Relaxed surfaces of MoKPb12S14 (R-3)

Miller indices refer to the conventional cell with roughly a = 11.2 Å, c = 20.5 Å. A slab's termination, or an adsorbate's site, needn't be the most stable one. Unless it was free, the lattice is the bulk crystal's, which may come from another functional.

A (3-1-24) slab (4 K, 4 Mo, 48 Pb and 56 S atoms, net moment 10 μB), relaxed in r2SCAN with the first 28 atoms held:
112
Lattice="9.3886 0 0 -3.9132 26.4056 0 0 0 27.1824" pbc="T T F"
S 5.418 7.598 13.451
S 3.727 1.797 13.734
S 3.565 11.367 13.731
S 5.795 16.843 13.747
Pb 6.417 0.911 13.848
Pb 8.217 6.538 13.767
S -0.245 9.336 13.815
Pb 6.333 10.224 13.8
Pb 0.755 12.173 13.833
Pb 2.47 17.824 13.843
S -0.277 18.375 13.784
Pb 4.425 23.523 13.819
S 5.41 26.181 13.832
K 0.781 2.758 13.853
Pb 4.534 4.606 13.859
S 1.628 5.742 13.874
Pb 2.613 8.399 13.887
S 7.315 13.547 13.922
Pb 4.568 14.098 13.864
Mo -1.175 15.961 13.853
Pb 6.282 19.749 13.874
Pb 0.705 21.698 13.907
S -2.106 22.587 13.892
Pb -1.179 25.384 13.94
S 7.224 3.72 13.973
S 1.243 15.079 13.959
S 3.472 20.556 13.976
S 1.619 24.324 14.255
K 0.75 12.236 7.485
Pb 4.44 23.51 7.747
Pb 6.175 0.861 7.806
Pb 0.667 2.776 7.778
Pb 8.291 6.643 7.818
Pb 2.634 8.477 7.827
Pb 6.339 10.414 7.803
S 3.718 11.355 7.813
S 3.351 20.857 7.769
Pb 0.653 21.639 7.768
S 3.475 1.455 7.865
S 7.237 3.604 7.923
Pb 4.522 4.849 7.875
S 1.719 5.73 7.93
S -0.102 9.245 7.91
Pb 4.552 13.96 7.851
Pb 2.734 17.998 7.94
S -0.481 18.723 7.927
Pb 6.016 19.494 7.935
S -2.219 23.168 7.906
S -3.69 26.389 7.912
S 7.202 13.074 8.022
S 1.515 15.224 8
S 1.002 24.571 8.024
S 5.465 7.413 8.123
Pb -1.029 16.029 8.17
Mo -1.353 25.494 8.182
S 4.254 23.751 10.441
S 6.29 0.88 10.53
S 0.765 2.953 10.49
S 7.87 6.605 10.545
S 3.066 8.399 10.534
S 6.351 9.893 10.523
S 4.505 14.165 10.523
Pb 5.255 17.113 10.456
S 0.43 21.684 10.474
Pb 3.509 1.838 10.633
Pb 7.334 3.763 10.621
S 4.542 5.082 10.595
Mo 5.458 7.507 10.562
Pb -0.236 9.443 10.624
S 2.557 17.856 10.606
Pb -0.329 18.91 10.64
S 6.297 19.841 10.588
Pb -2.246 22.604 10.599
S -1.336 25.598 10.569
Pb 5.233 26.4 10.634
Pb 1.756 5.724 10.66
Pb 3.492 11.332 10.74
S 0.713 12.136 10.724
Pb 1.678 15.013 10.728
Pb 1.499 24.483 10.684
Pb 7.346 13.187 10.769
K 3.38 20.821 10.856
S -1.188 15.866 11.071
S -1.207 16.038 16.319
Pb 5.363 7.494 16.426
S 6.45 10.318 16.524
Pb 5.421 16.864 16.507
Pb -0.246 18.621 16.54
S 4.013 23.544 16.548
S 6.47 0.352 16.61
Pb 3.481 1.834 16.596
S 4.555 4.737 16.579
Pb 1.664 5.638 16.614
S 8.205 6.442 16.561
S 2.673 8.293 16.622
Pb -0.245 9.466 16.585
S 4.387 14.262 16.564
S 2.512 17.829 16.578
S 6.361 19.891 16.592
S 0.73 21.939 16.596
S -0.717 25.359 16.597
Pb 5.333 26.339 16.615
Pb 7.369 3.854 16.686
S 0.564 12.181 16.672
Pb 7.328 13.087 16.652
Pb 1.65 15.009 16.661
Pb 3.549 20.677 16.708
Pb -1.952 22.566 16.66
S 0.831 2.55 16.832
Mo 1.731 24.477 16.811
K 3.53 11.287 16.977
S 1.519 24.188 18.906

A (3-1-24) slab (4 K, 4 Mo, 48 Pb and 56 S atoms, net moment 12 μB), relaxed in r2SCAN with the first 56 atoms held:
112
Lattice="9.3886 0 0 -3.9132 26.4056 0 0 0 25.29" pbc="T T F"
S 2.681 18.043 10.755
S 0.989 12.241 11.038
S 0.828 21.811 11.035
S 6.97 0.882 11.051
Pb 3.646 1.863 11.147
S 0.899 2.414 11.088
Pb 5.6 7.562 11.123
S 6.586 10.219 11.136
Pb 5.479 16.983 11.071
S 6.406 19.78 11.119
Pb 3.595 20.668 11.104
Pb -1.982 22.617 11.137
Mo 0 0 11.157
Pb 7.458 3.788 11.178
Pb 1.88 5.737 11.211
S -0.931 6.625 11.195
Pb -0.003 9.423 11.244
Pb 3.679 11.355 11.152
K -1.957 13.203 11.157
Pb 1.796 15.05 11.163
S -1.11 16.186 11.178
Pb -0.125 18.843 11.191
S 4.577 23.992 11.226
Pb 1.83 24.543 11.167
S 4.648 4.595 11.28
S 4.486 14.164 11.277
S -1.495 25.524 11.263
S 2.795 8.363 11.559
S 9.331 0.11 13.731
S 7.479 3.879 14.01
S 0.319 9.355 14.027
S 3.727 20.715 14.013
Pb -1.172 25.456 14.046
S 3.668 1.848 14.095
Pb 0.858 2.736 14.079
Pb 4.669 4.685 14.112
Pb -0.908 6.61 14.143
Mo 2.738 8.473 14.133
Pb 6.383 10.336 14.122
S 3.636 10.887 14.064
Pb -1.051 16.036 14.099
S -0.065 18.693 14.112
Pb 6.417 19.829 14.127
K 0.781 21.676 14.133
Pb 4.534 23.524 14.138
Pb 6.526 0.911 14.167
S 1.839 6.059 14.202
S 5.156 7.591 14.239
Pb 0.807 12.262 14.153
Pb 4.618 14.211 14.186
S 1.807 15.099 14.171
Pb 2.734 17.896 14.219
S 1.628 24.66 14.154
S 7.385 13.068 14.255
S -2.165 22.638 14.252
S 5.533 16.836 14.535
K 4.688 4.683 8
S 7.674 3.811 8.227
S 7.389 13.415 8.164
S 3.593 20.3 8.23
Pb 6.567 0.947 8.316
Pb 0.872 2.923 8.31
S -0.011 9.551 8.317
Pb 0.858 12.13 8.278
S 1.769 15.568 8.348
Pb -0.929 16.036 8.338
S 0.328 18.845 8.31
Pb 6.293 19.797 8.301
Pb 0.752 21.622 8.274
S 3.839 1.675 8.363
S 1.757 5.647 8.436
Pb -0.911 6.505 8.375
S 5.52 7.696 8.356
Pb 6.594 10.336 8.351
S 3.637 11.23 8.363
Pb 4.75 14.133 8.37
S 5.061 17.006 8.404
Mo 2.655 17.938 8.434
S -2.061 22.46 8.397
Pb 4.556 23.763 8.436
S 1.825 24.578 8.378
Pb -1.055 25.514 8.429
Pb 2.863 8.526 8.481
S -3.842 26.302 8.671
S 2.667 8.577 16.619
Pb 5.35 26.353 16.809
S 6.606 0.778 16.934
Pb 3.649 1.968 16.915
S 0.981 2.827 16.854
S 8.288 6.799 16.927
Pb -0.12 9.365 16.861
S 6.388 10.301 16.912
Pb 3.657 11.116 16.854
S 0.886 12.419 16.893
Mo 5.558 16.941 16.856
S 3.152 17.873 16.886
S 6.444 19.311 16.942
Pb 3.463 20.746 16.92
S 4.576 23.649 16.927
Pb 1.619 24.543 16.939
Pb 1.866 5.551 16.98
Pb 5.559 7.526 16.974
Pb -1.927 13.257 17.016
Pb 1.92 15.082 16.989
S -1.504 16.034 16.98
Pb -0.246 18.843 16.952
Pb -2.034 22.749 17.012
S -1.164 25.328 16.973
S 4.453 4.662 17.063
S 4.621 14.579 17.06
S 0.824 21.464 17.126
K 7.438 3.791 17.29

A (2-1-13) slab (3 K, 3 Mo, 36 Pb and 42 S atoms, net moment 7 μB), relaxed in r2SCAN with the first 33 atoms held:
84
Lattice="9.3886 0 0 2.7377 18.1775 0 0 0 28.2719" pbc="T T F"
S 4.577 13.351 11.815
Pb 11.218 13.905 11.847
S 7.894 14.857 12.102
Mo 5.475 15.744 12.142
S 3.057 16.631 12.182
Pb 9.121 17.584 12.437
S 6.374 18.137 12.469
Pb 0.807 1.3 12.782
S 7.385 2.079 13.015
Pb 4.618 3.218 13.134
S 1.807 4.096 13.264
Pb 8.338 5.032 13.347
Pb 2.734 6.848 13.77
S 9.323 7.652 13.794
S 5.533 5.751 13.908
Pb 6.417 8.77 13.995
S 3.727 9.662 14.028
K 10.17 10.591 14.303
S 7.224 11.52 14.579
Pb 4.534 12.413 14.611
S 5.418 15.432 14.699
S 11.016 13.531 14.812
Pb 8.217 14.334 14.837
Pb 2.613 16.15 15.26
S 9.144 17.086 15.342
Pb 6.333 17.965 15.473
S 0.828 0.926 15.592
Pb 7.406 1.705 15.824
S 4.577 3.046 16.138
Pb 1.83 3.599 16.17
S 7.894 4.551 16.425
Mo 5.475 5.439 16.464
S 3.057 6.326 16.504
S 4.738 7.149 8.003
S 10.229 8.418 8.024
Pb 6.382 9.47 8.227
S 3.888 10.493 8.188
Pb 10.093 11.686 8.529
S 7.382 12.343 8.741
Mo 2.922 8.401 8.787
Pb 4.594 13.499 9.002
S 11.164 14.237 9.071
Pb 8.304 15.288 9.313
Pb 2.685 17.188 9.49
K 7.421 2.663 9.72
S 5.542 16.039 9.685
S 9.338 17.841 9.679
Pb 3.615 0.829 9.795
S 0.988 1.629 9.841
S 4.485 3.532 10.369
Pb 1.781 4.399 10.398
Pb 5.496 6.243 10.535
S 8.295 5.515 10.584
S 2.683 7.197 10.828
Pb 9.26 8.08 10.873
S 6.414 9.142 11.003
Pb 3.598 10.216 11.057
S 10.197 11.199 11.205
Pb 7.404 11.906 11.473
Pb 9.14 7.269 16.726
S 6.372 7.833 16.919
Pb 3.587 9.222 17.021
S 10.162 9.969 17.34
Pb 7.423 11.238 17.465
S 4.564 11.947 17.575
Pb 11.021 13.114 17.567
Pb 5.452 14.936 17.682
S 8.274 13.883 17.8
S 2.719 15.626 17.997
Pb 9.12 16.751 18.131
S 6.422 17.466 18.227
K 0.8 0.35 18.828
S 7.214 1.352 18.804
Pb 4.606 2.29 18.813
S 5.364 5.001 18.929
S 1.6 3.36 18.96
Pb 8.215 3.971 19.099
Pb 2.676 5.853 19.292
S 9.251 7.016 19.658
Pb 6.467 7.745 19.749
S 3.58 8.842 19.903
Pb 10.162 9.492 20.005
S 7.127 10.402 20.218
Pb 4.652 11.262 20.273

A (10-11) slab (2 K, 2 Mo, 24 Pb and 28 S atoms, net moment 6 μB), relaxed in r2SCAN with the first 28 atoms held:
56
Lattice="9.3886 0 0 -2.7377 8.9806 0 0 0 32.6955" pbc="T T F"
Pb 3.91 5.003 12.134
S 3.856 8.462 12.369
Mo 6.651 2.028 12.761
S 6.708 4.573 13.153
Pb 6.654 8.033 13.388
S -0.319 1.825 13.626
Pb 0.125 4.919 13.997
S 0.065 7.838 14.168
Pb 3.005 1.813 14.612
S 2.983 4.744 14.92
S 5.752 1.694 15.153
Pb 2.972 7.729 15.299
Pb 5.793 4.632 15.801
S 5.662 7.518 16.167
Pb 8.582 1.632 16.529
S -0.828 4.438 16.93
K -0.781 7.532 17.136
S 2.003 1.645 17.341
Pb 1.982 4.451 17.742
S 2.165 7.545 18.104
Pb 4.771 1.451 18.47
Pb 4.855 7.334 18.972
S 4.812 4.389 19.118
S 7.581 1.338 19.351
Pb 7.559 4.27 19.659
S -1.628 7.225 20.103
Pb 1.051 1.164 20.274
S 1.495 4.257 20.645
Pb -0.714 8.83 7.983
K 2.09 5.502 8.217
S 2.029 2.441 8.3
S 1.867 8.571 8.642
Pb 4.75 2.424 9.048
S 4.918 5.514 9.492
Pb 4.747 8.353 9.772
S 7.582 2.347 10.425
Pb 7.473 5.172 10.481
S -1.785 8.314 10.486
Pb 0.932 2.302 10.951
S 1.139 5.218 11.242
Pb 1.057 8.084 11.501
S 4.283 2.233 11.765
Pb 1.231 7.088 20.958
S 3.868 1.507 21.154
Mo 3.983 4.091 21.523
S 4.043 6.645 21.857
Pb 6.774 1.237 22.284
S 6.38 4.001 22.272
Pb 6.869 6.974 22.683
S 0.173 0.91 22.852
Pb 0.498 3.87 23.246
S 0.433 6.773 23.603
S 3.107 3.758 23.823
Pb 3.195 0.97 23.936
Pb 3.014 6.887 24.48
S 5.737 0.592 24.727

A (01-12) slab (2 K, 2 Mo, 24 Pb and 28 S atoms, net moment 6 μB), relaxed in r2SCAN with the first 30 atoms held:
56
Lattice="9.3886 0 0 0 11.1752 0 0 0 31.5171" pbc="T T F"
S 6.332 10.372 12.09
S 2.165 4.837 12.323
Pb 4.855 4.027 12.699
Pb 0.268 9.593 12.694
S 3.015 9.095 12.937
S 7.761 3.074 13.317
Pb 1.172 2.342 13.65
Pb 5.844 7.98 13.745
S 3.97 1.277 13.947
S 8.654 7.351 14.261
Pb 6.775 0.831 14.743
Pb 2.033 6.347 14.811
S 0.245 0 15.181
S 4.844 5.588 15.271
Pb 3.055 10.415 15.641
Pb 7.702 4.756 15.709
S 5.823 9.411 16.191
S 1.118 4.311 16.504
Pb 8.633 8.783 16.706
Pb 3.917 3.245 16.802
S 6.716 2.514 17.135
S 2.074 7.668 17.514
Pb 0.234 1.561 17.752
Pb 4.821 7.17 17.758
S 2.924 0.75 18.128
S 8.145 6.391 18.361
K 5.87 0 18.741
Mo 1.175 5.588 18.741
S 3.594 4.785 19.121
S 8.816 10.425 19.354
Pb 4.801 0.783 8.095
S 7.311 0.027 8.313
Pb 1.084 10.547 8.998
S 3.776 9.904 9.526
Pb 6.715 8.841 9.728
S 0.075 8.364 10.09
S 4.797 2.013 10.496
Pb 7.426 1.391 10.787
Pb 3.084 7.089 10.882
S 5.649 6.363 11.241
S 1.498 0.778 11.317
K 8.652 5.589 11.536
Mo 3.877 11.168 11.723
Pb 2.027 9.576 19.613
Pb 6.869 4.001 19.737
S 0.272 3.59 20.01
S 5.033 8.553 20.16
Pb 7.739 8.043 20.571
Pb 3.139 2.446 20.792
S 1.216 6.864 20.911
S 5.788 1.892 21.255
Pb 4.048 6.396 21.6
S 6.778 5.51 22.198
Pb 0.341 4.837 22.416
S 3.097 3.974 23.075
Pb 5.689 3.345 23.461
